Relaxed structures: Im-3m V(110) on Pnma Ir2Si(010)

6 cells of V(110) on 1 of Ir2Si(010), with [1-1-1] along [100]; the film is strained by +4.8% and +2.0% in the plane and −5.2% along its normal. The learned potential PET-MAD placed the film on the substrate, for up to three pairs of terminations. DFT then relaxed up to 6 Å on each side of the interface, with the rest of the substrate held and the rest of the film rigid, and the same atoms of each slab alone.

The interface (Ir24Si12V36), relaxed in r2SCAN+rVV10:
72
Lattice="5.2647 0 0 0 7.6457 0 0 0 35.84" pbc="T T F"
Si 3.662 4.52 6.975
Si 1.029 6.944 6.973
Ir 0.088 1.531 7.085
Ir 2.719 2.288 7.084
Ir 0.838 4.392 7.061
Ir 3.469 7.077 7.061
Ir 1.758 0.502 9.028
Si 4.168 0.748 8.973
Si 1.532 3.071 8.973
Ir 4.388 3.322 9.032
Ir 2.515 5.404 9.007
Ir 5.148 6.066 9.009
Ir 0.116 1.551 10.963
Ir 2.747 2.275 10.963
Ir 0.857 4.373 10.99
Si 3.695 4.596 10.992
Si 1.063 6.875 10.993
Ir 3.487 7.098 10.99
Ir 1.781 0.58 12.966
Si 4.172 0.779 12.978
Si 1.537 3.043 12.983
Ir 4.402 3.249 12.96
Ir 2.511 5.35 12.971
Ir 5.143 6.114 12.972
Ir 0.846 4.391 14.947
Ir 0.087 1.521 14.959
Ir 2.731 2.313 14.983
Si 3.728 4.601 14.971
Si 1.082 6.851 14.964
Ir 3.484 7.051 14.956
Ir 1.724 0.565 16.942
Si 4.144 0.761 16.937
Si 1.617 3.105 16.997
Ir 4.418 3.288 16.977
Ir 2.47 5.438 17.026
Ir 5.136 6.06 17.066
V 2.807 1.844 18.98
V 0.141 1.865 18.953
V 0.847 4.4 19.038
V 3.488 4.416 19.055
V 1.678 6.899 19.094
V 4.303 7.027 19.125
V 0.876 0.593 21.028
V 3.509 0.59 21.047
V 1.777 3.128 21.017
V 4.41 3.105 21.013
V 0 5.66 21.057
V 2.639 5.667 21.064
V 0.027 1.844 22.997
V 2.658 1.84 22.994
V 0.889 4.38 23.024
V 3.519 4.389 23.021
V 1.751 6.928 23.03
V 4.384 6.944 23.03
V 0.893 0.556 24.991
V 3.526 0.556 24.991
V 1.771 3.104 24.991
V 4.403 3.104 24.991
V 0.016 5.653 24.991
V 2.648 5.653 24.991
V 0.021 1.827 27.041
V 2.654 1.827 27.041
V 0.899 4.376 27.041
V 3.531 4.376 27.041
V 1.776 6.924 27.041
V 4.409 6.924 27.041
V 0.904 0.548 28.896
V 3.536 0.548 28.896
V 1.781 3.097 28.896
V 4.414 3.097 28.896
V 0.026 5.646 28.896
V 2.659 5.646 28.896

The strained slab of Im-3m V(110) alone (V36), relaxed in r2SCAN+rVV10:
36
Lattice="5.2647 0 0 0 7.6457 0 0 0 23.04" pbc="T T F"
V 0.029 1.845 6.678
V 2.662 1.845 6.678
V 0.907 4.394 6.678
V 3.539 4.394 6.678
V 1.784 6.942 6.678
V 4.416 6.942 6.678
V 0.904 0.574 8.532
V 3.537 0.574 8.532
V 1.782 3.122 8.532
V 4.414 3.122 8.532
V 0.027 5.671 8.532
V 2.659 5.671 8.532
V 0.024 1.85 10.545
V 2.657 1.85 10.545
V 0.902 4.398 10.545
V 3.534 4.398 10.545
V 1.779 6.947 10.545
V 4.412 6.947 10.545
V 0.902 0.575 12.509
V 3.534 0.575 12.509
V 1.779 3.123 12.509
V 4.412 3.123 12.509
V 0.024 5.672 12.509
V 2.657 5.672 12.509
V 0.03 1.846 14.559
V 2.662 1.846 14.559
V 0.907 4.395 14.559
V 3.54 4.395 14.559
V 1.785 6.943 14.559
V 4.417 6.943 14.559
V 0.912 0.568 16.413
V 3.545 0.568 16.413
V 1.79 3.116 16.413
V 4.422 3.116 16.413
V 0.035 5.665 16.413
V 2.667 5.665 16.413
